Relaxed surfaces of Rb2Ti2ZrO7 (P21/m)

Miller indices refer to the conventional cell with roughly a = 9.6 Å, b = 4.0 Å, c = 9.7 Å, beta = 101.5°. A slab's termination, or an adsorbate's site, needn't be the most stable one. Unless it was free, the lattice is the bulk crystal's, which may come from another functional.

A (001) slab (28 O, 8 Rb, 8 Ti and 4 Zr atoms), relaxed in r2SCAN:
48
Lattice="3.9285 0 0 0 9.4761 0 0 0 34.8471" pbc="T T F"
Rb 0.982 2.443 8.092
O 2.946 4.239 8.951
Rb 0.982 6.292 9.59
O 2.946 1.643 9.773
Ti 2.946 3.561 10.558
O 2.946 7.95 10.826
O 0.982 3.377 10.96
Zr 2.946 0.417 11.299
O 2.946 5.295 11.5
O 0.982 0.603 11.903
Ti 2.946 6.797 12.405
O 2.946 2.407 12.477
O 0.982 7.063 12.791
Ti 0.982 2.686 12.875
O 2.946 8.871 13.338
O 0.982 4.186 13.772
Zr 0.982 9.053 13.926
O 2.946 6.113 14.316
O 0.982 1.506 14.46
Ti 0.982 5.944 14.729
O 0.982 7.866 15.494
Rb 2.946 3.231 15.703
O 0.982 5.249 16.322
Rb 2.946 6.979 17.319
Rb 0.982 0.589 17.528
O 2.946 2.319 18.525
Rb 0.982 4.336 19.144
O 2.946 9.177 19.353
Ti 2.946 1.624 20.118
O 2.946 6.061 20.387
O 0.982 1.454 20.531
Zr 2.946 7.991 20.921
O 2.946 3.381 21.075
O 0.982 8.173 21.509
Ti 2.946 4.881 21.972
O 2.946 0.504 22.056
Ti 0.982 0.771 22.442
O 0.982 5.16 22.371
O 2.946 6.965 22.945
O 0.982 2.273 23.347
Zr 0.982 7.15 23.548
O 2.946 4.191 23.887
O 0.982 9.094 24.021
Ti 0.982 4.006 24.289
O 0.982 5.924 25.075
Rb 2.946 1.275 25.257
O 0.982 3.328 25.896
Rb 2.946 5.124 26.755
